Relaxed structures: amorphous SiO2/HfO2 with an oxide layer of 50% Al and 50% Pa

Each slab has the added oxide between SiO2 below and HfO2 above. Learned potentials melted, quenched and relaxed it. DFT then relaxed only its middle, for up to 12 steps.

A slab (Al4Hf24O112Pa4Si24), relaxed in r2SCAN:
168
Lattice="10.5 0 0 0 10.5 0 0 0 29" pbc="T T F"
O 3.696 0.195 5.168
O 1.957 2.213 5.206
O 0.95 10.071 5.255
O 6.264 9.827 5.368
O 7.103 7.134 5.542
Si 2.177 0.62 5.628
O 6.562 4.452 5.636
O 9.173 5.46 5.632
O 8.821 9.131 5.551
O 1.336 4.87 5.722
O 0.394 7.495 5.883
Si 5.102 0.3 6.025
O 3.919 3.954 5.981
Si 7.304 8.705 5.996
Si 10.387 9.056 6.039
O 5.554 1.892 6.144
Si 2.313 3.588 6.072
Si 7.601 5.665 6.079
Si 0.138 5.901 6.233
Si 5.445 3.518 6.439
O 2.238 0.575 7.237
O 4.855 10.169 7.509
O 2.057 3.175 7.62
O 6.982 8.707 7.61
O 10.259 9.547 7.582
O 7.612 5.646 7.701
O 0.058 5.784 7.847
O 5.776 3.847 8.028
Si 1.889 1.726 8.304
O 4.657 7.613 8.414
Si 5.565 8.991 8.374
O 0.335 1.472 8.7
Si 6.919 4.729 8.832
Si 10.296 10.442 8.91
O 2.096 6.89 9.072
Si 0.756 5.96 9.297
O 2.834 1.595 9.588
O 8.109 3.976 9.614
Si 3.532 7.353 9.645
O 8.903 9.974 9.608
O 7.617 1.554 9.671
O 0.947 9.705 9.8
O 6.138 9.713 9.756
O 1.047 4.544 9.977
O 6.353 5.671 10.009
Si 7.509 0.019 10.155
O 10.247 6.741 10.372
O 3.599 8.761 10.457
Si 8.224 2.743 10.613
O 3.983 6.175 10.692
Si 2.925 1.459 11.188
O 9.736 2.733 11.226
Si 5.511 6.213 11.271
Si 1.038 9.67 11.398
O 4.472 1.162 11.537
Al 0.651 3.892 11.521
O 5.801 7.759 11.659
O 2.356 0.033 11.84
O 7.38 0.007 11.787
O 1.872 2.523 11.838
O 7.27 2.617 11.935
Si 0.081 6.975 11.944
O 10.302 10.492 11.99
O 1.12 8.21 12.066
Pa 4.703 9.555 12.151
O 0.904 5.64 12.439
O 5.759 5.271 12.573
Si 7.34 1.275 12.862
O 9.289 7.341 12.868
Hf 0.053 1.613 13.073
O 0.29 3.602 13.418
O 3.544 8.55 13.444
O 6.138 0.757 13.798
O 8.667 1.46 13.823
Al 1.484 4.791 13.978
Si 6.443 4.955 14.013
O 7.909 5.64 14.202
Si 8.288 7.248 14.158
O 6.817 7.971 14.167
O 3.393 0.879 14.303
O 6.442 3.405 14.373
O 2.403 6.116 14.749
O 0.585 0.879 14.822
O 2.57 3.661 14.799
Al 2.721 7.86 14.856
O 5.491 5.698 15.185
Al 5.854 7.441 15.517
O 8.932 7.806 15.543
Pa 6.247 1.772 15.79
Pa 2.637 1.599 15.857
O 4.206 7.873 15.856
O 1.558 8.561 15.929
Hf 3.662 4.878 16.062
O 7.927 0.159 16.229
Hf 9.635 1.376 16.199
O 4.488 3.006 16.231
O 4.957 0.242 16.434
O 8.179 2.868 16.443
O 0.738 2.694 16.479
O 6.45 8.201 17.064
Hf 8.416 8.91 17.146
O 2.05 4.982 17.43
O 10.172 10.209 17.396
Hf 4.477 9.117 17.503
O 2.734 10.325 17.643
Hf 1.197 8.782 17.837
O 4.462 5.397 17.884
O 6.455 1.956 18.094
O 2.685 2.341 18.164
O 9.898 7.697 18.159
O 9.719 2.018 18.274
O 3.005 7.827 18.253
Hf 0.915 3.367 18.399
Hf 7.99 3.279 18.45
O 9.57 4.615 18.489
O 8.082 10.018 19.136
Pa 3.024 5.917 19.213
O 6.825 4.757 19.259
O 4.857 9.921 19.3
Hf 2.885 0.864 19.494
Hf 9.874 0.496 19.58
Hf 6.35 0.715 19.639
Hf 10.036 6.224 19.573
O 1.126 10.019 19.594
O 1.228 4.812 19.821
Si 6.569 6.115 20.037
O 5.129 6.894 20.003
O 1.221 7.271 20.024
O 1.103 2.003 20.085
O 8.109 2.026 20.137
O 8.015 6.931 20.071
O 4.646 1.842 20.16
O 2.948 0.739 21.729
O 6.453 0.739 21.729
O 9.951 0.738 21.73
O 2.956 5.99 21.729
O 6.457 5.989 21.726
O 9.953 5.988 21.728
O 2.957 3.266 21.929
O 6.458 3.268 21.926
O 9.956 3.267 21.927
O 2.956 8.518 21.924
O 6.454 8.517 21.921
O 9.956 8.516 21.924
Hf 1.205 2.155 22.215
Hf 4.708 2.156 22.214
Hf 8.206 2.154 22.215
Hf 1.206 7.405 22.211
Hf 4.705 7.405 22.209
Hf 8.205 7.405 22.208
Hf 2.957 4.74 23.316
Hf 6.458 4.744 23.314
Hf 9.956 4.74 23.315
Hf 2.954 9.992 23.314
Hf 6.454 9.989 23.313
Hf 9.954 9.991 23.314
O 1.203 0.786 23.688
O 4.702 0.787 23.686
O 8.204 0.787 23.69
O 1.205 3.594 23.743
O 4.709 3.597 23.74
O 8.207 3.598 23.74
O 1.206 6.036 23.684
O 4.708 6.037 23.683
O 8.205 6.04 23.686
O 1.204 8.845 23.736
O 4.705 8.845 23.737
O 8.203 8.846 23.733

A slab (Al4Hf24O112Pa4Si24), relaxed in r2SCAN:
168
Lattice="10.5 0 0 0 10.5 0 0 0 29" pbc="T T F"
O 8.274 3.358 5.149
O 6.327 1.685 5.23
O 5.627 4.313 5.464
O 10.084 5.055 5.558
O 4.597 10.316 5.59
O 1.891 0.118 5.689
Si 6.782 3.162 5.721
O 0.167 2.249 5.863
Si 9.652 3.538 6.005
O 1.067 7.062 6.011
O 9.02 7.674 6.03
O 9.786 10.264 5.99
O 7.184 9.766 6.092
Si 5.993 0.391 6.158
O 3.271 8.268 6.23
O 3.303 5.57 6.305
Si 3.222 9.884 6.31
Si 0.534 0.724 6.392
Si 10.114 6.482 6.368
Si 8.67 9.215 6.521
Si 4.653 4.762 6.73
Si 2.508 6.942 6.722
O 6.888 3.154 7.349
O 4.352 3.371 7.566
O 9.363 3.619 7.588
O 5.704 0.952 7.682
O 5.41 5.811 7.696
O 3.261 10.345 7.862
O 0.81 0.624 8.022
O 9.987 6.098 7.96
O 8.748 9.251 8.142
Si 5.638 2.513 8.155
O 2.224 7.022 8.315
Si 9.175 4.836 8.627
O 6.569 7.898 8.64
Si 2.168 0.381 8.912
O 7.698 5.417 8.891
Si 6.348 6.304 8.896
Si 7.778 8.758 9.364
O 1.674 9.449 9.6
O 5.782 2.832 9.669
Si 1.908 7.859 9.709
O 2.747 1.372 10.027
O 9.911 4.622 10.036
O 7.296 10.143 10.015
O 5.637 6.13 10.338
O 0.537 7.176 10.316
O 8.355 7.851 10.656
Si 0.136 5.747 10.942
O 3.09 7.766 10.853
O 3.836 4.201 11.021
Si 6.059 2.589 11.219
O 7.499 1.916 11.334
Si 7.794 0.333 11.391
Si 5.082 5.12 11.452
Si 3.289 1.233 11.581
O 1.423 5.133 11.564
O 4.873 1.597 11.72
O 9.344 0.151 11.76
O 6.227 4.041 11.916
O 3.075 10.201 12.049
O 9.499 5.931 12.212
Si 8.531 7.371 12.222
Si 3.364 8.61 12.227
O 2.489 2.256 12.538
O 6.878 10.23 12.571
Hf 2.693 4.217 12.66
O 4.476 5.759 12.834
O 7.189 6.838 12.902
O 4.799 8.412 12.907
O 9.342 8.328 13.223
Al 9.611 10.014 13.331
O 2.325 8.02 13.361
O 8.978 3.005 13.709
Al 9.523 4.625 13.665
O 0.781 4.366 13.913
Al 6.61 0.522 14.054
Hf 5.612 7.029 14.064
O 0.339 0.473 14.205
O 5.788 2.004 14.488
O 8.383 0.353 14.628
Al 9.565 1.744 14.672
O 3.217 4.285 14.684
Si 2.481 7.887 14.963
O 5.846 5.19 15.135
O 9.101 5.328 15.226
O 6.04 9.845 15.248
O 1.466 6.725 15.435
O 3.97 7.393 15.554
O 2.249 9.328 15.64
Hf 1.699 0.679 15.786
O 3.2 1.889 15.823
Pa 4.882 3.313 15.769
O 6.992 7.412 15.764
Pa 1.399 4.653 15.89
O 0.091 2.152 16.079
Hf 7.518 5.487 16.368
O 7.012 3.445 16.526
Pa 7.42 9.43 16.605
O 3.128 5.101 17.212
O 9.196 8.668 17.283
O 8.454 0.891 17.429
O 0.521 5.61 17.626
Hf 4.196 6.937 17.63
O 1.348 0.421 17.838
O 5.919 0.509 17.837
O 1.445 3.241 17.941
O 5.728 5.71 17.866
O 5.462 8.451 18.103
Hf 10.334 1.943 18.154
Hf 7.066 2.236 18.196
O 5.141 3.031 18.156
O 8.882 3.321 18.195
O 8.46 6.112 18.206
O 1.769 7.994 18.257
Hf 10.266 7.357 18.392
Pa 1.828 4.802 19.324
Hf 5.143 4.55 19.446
Hf 1.664 9.627 19.359
Hf 5.505 9.926 19.408
O 3.698 6.14 19.479
O 9.847 0.593 19.641
Hf 8.947 4.734 19.59
O 7.034 3.841 19.943
O 7.444 9.146 19.877
O 3.585 9.389 19.917
O 7.208 1.083 20.038
O 0.001 6.031 19.982
O 0.017 8.657 20.026
Si 8.425 0.005 20.115
O 0.06 3.416 20.053
O 3.463 3.565 20.087
O 1.803 4.763 21.686
O 5.304 4.767 21.687
O 8.795 4.767 21.688
O 1.802 10.012 21.681
O 5.303 10.015 21.682
O 8.794 10.016 21.682
O 1.806 2.236 21.876
O 5.307 2.239 21.882
O 8.805 2.24 21.88
O 1.805 7.486 21.878
O 5.305 7.488 21.883
O 8.804 7.489 21.88
Hf 0.056 3.352 22.168
Hf 3.556 3.352 22.168
Hf 7.055 3.357 22.171
Hf 0.056 8.6 22.164
Hf 3.557 8.601 22.165
Hf 7.055 8.605 22.168
Hf 1.806 0.764 23.264
Hf 5.306 0.766 23.268
Hf 8.804 0.767 23.266
Hf 1.805 6.015 23.268
Hf 5.306 6.016 23.272
Hf 8.804 6.017 23.271
O 0.054 4.721 23.639
O 3.555 4.721 23.641
O 7.053 4.723 23.649
O 0.053 9.971 23.634
O 3.554 9.97 23.636
O 7.053 9.972 23.644
O 0.057 1.912 23.693
O 3.555 1.911 23.694
O 7.056 1.913 23.694
O 0.056 7.163 23.694
O 3.555 7.163 23.695
O 7.056 7.165 23.696

A slab (Al4Hf24O112Pa4Si24), relaxed in r2SCAN:
168
Lattice="10.5 0 0 0 10.5 0 0 0 29" pbc="T T F"
O 10.432 10.447 5.02
O 2.629 0.649 5.12
O 0.204 5.222 5.118
O 7.85 9.579 5.143
O 2.8 4.302 5.237
O 0.784 2.546 5.298
O 5.471 4.987 5.349
O 8.093 5.905 5.309
O 6.049 7.687 5.502
O 9.876 7.841 5.471
O 5.212 10.276 5.517
Si 1.084 0.961 5.601
Si 1.238 4.073 5.699
Si 9.383 9.387 5.713
O 4.524 2.376 5.833
Si 6.55 6.152 5.816
Si 9.622 6.257 5.818
Si 4.257 4.004 5.932
Si 6.425 9.243 5.901
Si 4.026 0.804 5.989
O 1.032 0.646 7.189
O 1.184 4.244 7.311
O 9.28 9.691 7.318
O 6.723 6.075 7.41
O 9.85 6.064 7.437
O 3.598 0.367 7.522
O 4.113 4.438 7.49
O 6.734 9.429 7.503
Si 2.177 0.593 8.311
Si 0.467 5.274 8.331
Si 8.024 10.09 8.266
O 7.815 1.216 8.357
O 5.628 2.714 8.636
Si 4.733 4.048 8.925
O 1.564 6.323 8.875
Si 6.628 6.34 8.988
O 2.185 1.991 9.084
O 1.722 9.94 9.315
Si 6.909 2.062 9.458
O 10.438 4.469 9.624
O 5.706 5.165 9.553
O 6.14 7.808 9.585
O 8.124 6.555 9.694
O 8.259 9.387 9.705
O 7.853 3.213 10.127
O 3.603 3.86 10.059
Si 7.629 8.013 10.299
Si 1.935 6.727 10.378
Si 2.724 2.562 10.498
O 3.494 7.017 10.463
O 6.431 1.154 10.776
Si 1.78 9.461 10.828
O 1.079 8.017 10.867
Si 0.445 4.304 11.16
O 3.377 9.356 11.217
O 3.563 1.48 11.263
O 1.421 3.049 11.344
O 1.335 5.662 11.499
Si 8.061 3.647 11.687
Si 4.203 7.856 11.754
O 7.763 8.059 11.897
O 9.587 4.15 12.038
O 5.436 6.857 12.018
O 1.087 10.318 11.992
O 7.038 4.701 12.208
Al 4.139 0.203 12.264
O 5.314 9.202 12.345
Si 6.782 1.161 12.41
O 7.87 2.319 12.61
Al 5.655 5.427 12.855
O 7.537 10.343 12.95
O 3.168 7.558 12.983
Si 6.836 8.867 12.959
O 5.365 1.165 13.269
O 4.235 4.431 13.267
Si 1.429 10.228 13.595
O 3.05 0.082 13.691
O 1.004 4.846 13.918
Hf 1.7 6.727 13.879
O 0.924 8.746 14.205
O 0.577 0.875 14.283
O 6.803 8.302 14.459
O 5.801 5.809 14.623
O 8.414 6.042 14.628
Pa 9.782 4.569 15.066
O 8.406 2.781 15.278
Pa 4.186 4.421 15.29
Hf 4.24 0.979 15.375
O 2.845 6.34 15.497
O 9.214 9.785 15.503
Hf 9.63 1.156 15.567
O 3.047 2.529 15.631
O 5.622 2.801 15.606
O 0.352 6.676 15.568
Al 10.211 8.4 15.712
O 0.388 2.934 15.811
Pa 7.115 6.845 16.015
O 3.019 10.092 16.16
O 8.903 7.678 16.93
Hf 7.152 3.062 16.97
O 8.235 4.85 16.951
O 5.58 5.098 17.035
O 5.367 0.632 17.101
O 7.98 1.119 17.248
O 0.812 8.422 17.25
O 0.259 0.993 17.331
O 0.369 4.906 17.325
Hf 1.75 6.456 17.294
Hf 1.568 2.993 17.414
O 2.877 4.581 17.377
O 6.249 8.548 17.385
Hf 1.948 10.135 17.782
Al 6.898 10.229 17.783
O 2.726 1.49 18.021
O 3.444 6.971 18.323
O 5.808 2.885 18.57
O 8.563 3.021 18.764
Hf 9.659 8.118 18.831
Hf 4.832 8.272 18.843
O 8.478 9.823 18.827
Hf 9.498 1.144 18.911
Pa 4.587 4.773 18.929
Hf 9.545 4.816 18.899
Hf 4.474 1.362 19.002
O 3.495 9.825 18.992
O 0.7 6.613 19.215
O 0.621 3.015 19.266
O 8.603 6.511 19.302
O 0.519 10.039 19.44
O 5.992 10.3 19.399
O 5.841 6.567 19.496
O 3.544 3.171 19.605
O 4.713 8.385 20.892
O 9.871 1.28 21.011
O 10.006 4.788 20.986
O 4.725 4.981 21.085
O 9.942 8.25 21.05
O 1.976 8.341 21.11
O 4.788 1.375 21.167
O 2.054 4.879 21.169
O 1.993 1.223 21.256
Hf 1.153 3.087 21.397
Hf 0.946 6.541 21.416
Hf 5.98 10.036 21.403
O 7.248 4.58 21.459
Hf 0.865 10.037 21.48
Hf 6.189 6.406 21.587
O 7.224 8.431 21.63
O 7.299 0.947 22.055
Hf 6.1 2.885 22.545
Hf 3.463 8.314 22.524
Hf 8.827 4.765 22.643
Hf 3.583 5.015 22.678
Hf 8.885 8.107 22.681
Hf 3.515 1.128 22.777
Hf 9.06 1.428 22.776
O 2.739 3.092 22.848
O 10.324 3.091 22.923
O 10.133 6.517 22.985
O 2.32 6.632 23.014
O 4.812 6.844 22.961
O 4.758 9.851 22.973
O 7.693 6.457 23.104
O 2.209 9.974 23.086
O 9.731 10.002 23.129
O 7.911 3.037 23.485
O 5.271 4.37 23.465
O 5.041 1.818 23.785

A slab (Al4Hf24O112Pa4Si24), relaxed in r2SCAN:
168
Lattice="10.5 0 0 0 10.5 0 0 0 29" pbc="T T F"
O 8.019 7.15 5.134
O 6.321 9.27 5.239
O 5.318 6.712 5.386
O 4.869 4.063 5.527
O 8.17 0.663 5.589
Si 6.573 7.713 5.712
O 5.598 1.404 5.761
O 0.346 6.641 5.781
O 3.066 2.214 5.939
Si 6.651 0.181 6.026
O 2.818 5.676 6.033
Si 4.449 5.534 6.127
O 0.367 1.914 6.177
Si 9.285 6.987 6.173
Si 4.62 2.615 6.259
O 8.524 3.012 6.359
Si 9.27 1.555 6.455
O 1.88 10.378 6.505
Si 1.857 1.486 6.736
Si 1.638 6.504 6.783
O 9.398 8.479 6.825
O 8.886 5.684 7.055
O 2.342 7.92 7.103
O 6.735 7.722 7.332
Si 8.494 4.187 7.471
O 6.513 10.289 7.624
O 4.791 5.529 7.722
Si 1.972 9.331 7.738
O 9.37 0.597 7.778
O 4.869 2.918 7.861
Si 9.541 9.507 8.081
O 7.057 4.287 8.171
O 1.124 5.967 8.25
O 2.27 1.735 8.324
Si 6.81 8.898 8.442
O 9.59 3.572 8.499
Si 5.484 4.293 8.516
O 0.569 9.319 8.574
O 3.149 9.835 8.73
O 8.326 9.05 9.067
Si 2.729 0.667 9.576
O 5.771 8.58 9.589
Si 1.318 6.115 9.864
Si 9.742 3.843 10.098
O 5.157 4.443 10.087
O 2.821 5.632 10.248
O 0.2 5.098 10.424
O 0.933 7.598 10.436
O 3.959 1.147 10.524
O 3.29 8.287 10.561
O 1.682 10.415 10.651
O 10.406 2.561 10.868
O 8.317 4.133 10.868
Si 4.849 8.293 10.864
Si 4.231 5.396 11.026
Si 1.857 8.817 11.053
O 5.085 6.759 11.35
Si 4.766 0.643 11.882
O 6.254 1.318 11.929
O 5.066 9.522 11.883
Si 0.275 2.799 12.449
Si 8.294 4.545 12.462
O 3.937 4.714 12.47
O 1.754 3.366 12.628
O 8.16 6.121 12.702
O 1.803 8.715 12.657
O 1.726 6.052 12.847
O 9.697 3.888 13.023
O 8.167 9.843 12.971
Si 2.493 4.67 13.247
O 3.988 0.947 13.255
O 10.466 1.439 13.254
Pa 7.774 1.304 13.374
O 7.188 3.737 13.375
Si 1.474 7.455 13.638
O 10.388 7.578 13.928
O 6.239 7.886 13.915
Pa 8.339 7.872 13.976
O 6.343 0.957 14.819
O 2.562 4.598 14.835
Al 0.18 0.882 14.918
O 2.521 7.487 14.892
Hf 4.679 7.651 15.044
O 8.911 0.729 15.172
Hf 4.401 0.762 15.196
O 0.967 9.913 15.288
O 4.961 5.567 15.351
O 8.362 6.22 15.526
Pa 6.886 4.68 15.617
O 3.84 9.447 15.551
O 3.173 2.179 15.765
O 8.283 3.26 15.874
O 0.594 2.183 16.063
O 8.662 8.687 16.115
Hf 3.612 4.159 16.437
O 5.487 3.219 16.578
O 0.622 7.051 16.586
O 5.745 7.79 16.631
Hf 1.799 8.8 16.646
Al 8.465 10.337 16.629
Al 2.039 1.86 17.087
Hf 9.56 2.707 17.34
Pa 9.401 7.042 17.524
O 9.684 0.637 17.582
O 4.465 0.742 17.588
O 1.956 0.192 17.659
O 7.135 0.177 17.73
O 10.174 4.627 17.724
O 7.012 5.571 17.764
O 2.458 3.351 17.958
O 3.981 5.47 17.991
O 3.37 8.343 18.101
Hf 5.949 1.904 18.259
Hf 5.132 7.12 18.332
O 0.299 8.76 18.315
O 7.798 2.887 18.573
O 8.044 8.003 18.799
O 0.245 2.375 19.088
Hf 3.841 10.054 19.147
Hf 0.328 0.071 19.211
O 5.296 3.416 19.398
Hf 0.562 4.283 19.499
Hf 7.237 4.584 19.496
O 5.446 8.687 19.529
Hf 7.272 9.672 19.54
Al 3.971 4.652 19.685
O 5.655 0.643 19.91
O 9.144 5.373 19.919
O 8.982 0.208 20.038
O 2.245 5.273 19.974
O 5.521 5.805 20.007
O 2.2 0.347 20.052
O 0.353 4.432 21.632
O 3.849 4.434 21.634
O 7.358 4.436 21.634
O 0.349 9.683 21.627
O 3.858 9.684 21.628
O 7.353 9.686 21.627
O 0.357 1.712 21.815
O 3.852 1.712 21.82
O 7.354 1.712 21.82
O 0.354 6.958 21.825
O 3.853 6.96 21.822
O 7.352 6.961 21.823
Hf 2.103 0.594 22.106
Hf 5.603 0.595 22.108
Hf 9.105 0.592 22.107
Hf 2.103 5.841 22.117
Hf 5.602 5.844 22.114
Hf 9.103 5.842 22.117
Hf 0.356 3.176 23.213
Hf 3.853 3.177 23.215
Hf 7.356 3.177 23.213
Hf 0.353 8.427 23.211
Hf 3.854 8.429 23.211
Hf 7.353 8.432 23.212
O 2.103 2.024 23.64
O 5.603 2.03 23.636
O 9.107 2.027 23.634
O 2.099 4.468 23.591
O 5.604 4.471 23.585
O 9.108 4.47 23.591
O 2.106 7.278 23.643
O 5.602 7.281 23.64
O 9.101 7.28 23.64
O 2.101 9.718 23.574
O 5.605 9.724 23.583
O 9.102 9.722 23.582

A slab (Al4Hf24O112Pa4Si24), relaxed in r2SCAN:
168
Lattice="10.5 0 0 0 10.5 0 0 0 29" pbc="T T F"
O 5.676 0.878 5.089
O 5.989 3.707 5.221
O 4.788 8.552 5.305
O 7.83 5.786 5.497
O 5.156 6.067 5.852
O -0.001 6.681 5.944
Si 5.198 10.013 5.908
Si 5.959 2.256 5.971
Si 6.423 5.077 5.997
O 2.629 6.923 5.984
Si 4.192 7.309 6.211
O 8.448 8.192 6.345
O 2.158 2.069 6.366
O 1.403 4.589 6.361
Si 8.938 6.659 6.351
O 8.978 0.225 6.58
O 7.445 2.252 6.595
O 3.774 10.405 6.577
Si 1.363 6.176 6.684
O 10.113 2.678 6.887
O 6.44 9.789 6.929
Si 1.163 3.161 7.047
O 4.737 2.256 7.071
Si 8.029 9.513 7.137
Si 3.377 1.341 7.161
Si 8.837 1.728 7.192
O 6.666 4.734 7.591
O 4.245 7.67 7.809
O 8.926 6.031 7.862
O 1.363 6.406 8.312
O 6.693 7.176 8.432
Si 7.486 5.762 8.546
O 1.645 3.34 8.603
O 2.813 1.052 8.659
O 8.263 9.516 8.748
O 8.643 1.626 8.799
Si 5.213 7.354 9.049
Si 8.349 0.284 9.737
Si 2.133 2.16 9.678
Si 1.49 6.48 9.872
O 5.062 8.76 9.852
O 4.978 6.116 10.054
O 7.727 5.609 10.164
O 6.84 0.286 10.388
O 1.987 7.962 10.385
O 2.551 5.426 10.49
O 0.996 1.52 10.57
O 0.109 6.098 10.645
O 3.175 2.754 10.776
Si 6.108 9.417 10.889
O 9.389 10.375 10.865
O 7.17 8.175 11.074
Si 3.941 5.766 11.252
Si 7.541 6.673 11.383
Al 10.436 0.902 11.749
Si 2.389 8.042 11.965
O 4.394 4.532 12.147
Si 10.433 6.37 12.222
O 3.664 7.066 12.195
O 9.301 2.106 12.332
Si 3.553 3.137 12.309
O 5.406 9.746 12.266
O 8.883 6.863 12.36
O 6.638 5.972 12.558
O 2.687 9.478 12.616
O 1.045 7.439 12.72
O 4.527 2.038 12.908
Al 5.376 0.621 13.245
O 0.541 0.212 13.312
O 10.392 5.142 13.271
O 2.349 3.474 13.386
Si 8.454 1.981 13.631
O 7.09 1.09 13.709
Si 1.9 10.124 13.886
O 8.182 3.493 14.222
Al 1.237 4.527 14.222
Pa 7.776 5.618 14.267
O 2.839 0.664 14.756
O 5.241 0.011 14.928
O 9.222 1.419 14.977
O 1.874 9.009 15.098
O 1.795 5.871 15.184
O 5.876 4.709 15.414
Al 6.789 0.553 15.494
O 0.583 3.474 15.534
O 7.069 7.13 15.536
O 4.316 7.746 15.646
O 9.942 8.289 15.673
O 8.7 5.2 16.037
O 7.837 9.817 16.037
O 4.383 2.697 16.081
O 6.952 2.21 16.191
Hf 9.232 3.188 16.227
Hf 1.239 7.38 16.21
Hf 3.884 9.603 16.169
Hf 9.777 10.312 16.21
Pa 2.379 2.194 16.336
Si 5.815 3.349 16.338
O 0.9 0.916 16.543
Hf 5.02 6.254 16.572
Pa 8.337 7.76 17.246
O 5.502 9.885 17.442
O 9.229 1.546 17.528
O 2.575 8.25 17.527
O 3.09 0.425 17.623
O 3.513 5.455 17.606
O 10.33 6.638 17.586
O 6.027 3.935 17.836
O 6.186 7.004 17.981
O 9.408 9.309 17.974
O 9.681 3.927 18.142
O 2.559 2.892 18.432
Hf 5.936 10.387 19.247
Hf 2.793 4.729 19.31
Hf 10.075 5.591 19.3
O 8.294 6.517 19.34
O 7.337 1.39 19.369
Pa 9.504 2.156 19.511
O 1.507 6.418 19.492
Hf 2.71 8.019 19.487
Hf 2.727 0.8 19.559
O 4.715 1.556 19.631
Hf 6.109 3.031 19.592
O 0.818 1.444 19.75
O 7.162 8.887 19.823
O 4.371 6.92 19.96
Hf 6.347 7.019 19.977
O 1.478 9.477 20.017
O 4.193 9.572 20.035
O 7.952 3.814 20.145
O 0.811 4.104 20.119
O 4.527 4.178 20.152
O 2.684 0.275 21.712
O 6.184 0.279 21.712
O 9.677 0.28 21.713
O 2.686 5.525 21.711
O 6.183 5.528 21.711
O 9.677 5.529 21.712
O 2.689 2.999 21.903
O 6.189 3.002 21.909
O 9.689 3.004 21.909
O 2.69 8.25 21.904
O 6.19 8.252 21.909
O 9.688 8.254 21.909
Hf 0.939 4.116 22.195
Hf 4.439 4.117 22.195
Hf 7.938 4.119 22.198
Hf 0.94 9.366 22.196
Hf 4.44 9.366 22.197
Hf 7.938 9.369 22.2
Hf 2.689 1.53 23.295
Hf 6.189 1.531 23.298
Hf 9.688 1.533 23.298
Hf 2.689 6.779 23.294
Hf 6.189 6.779 23.297
Hf 9.688 6.782 23.297
O 0.936 0.237 23.665
O 4.439 0.237 23.668
O 7.934 0.24 23.672
O 0.941 2.678 23.722
O 4.437 2.678 23.722
O 7.94 2.681 23.724
O 0.936 5.487 23.663
O 4.439 5.486 23.667
O 7.934 5.489 23.67
O 0.941 7.927 23.721
O 4.438 7.928 23.723
O 7.94 7.931 23.724
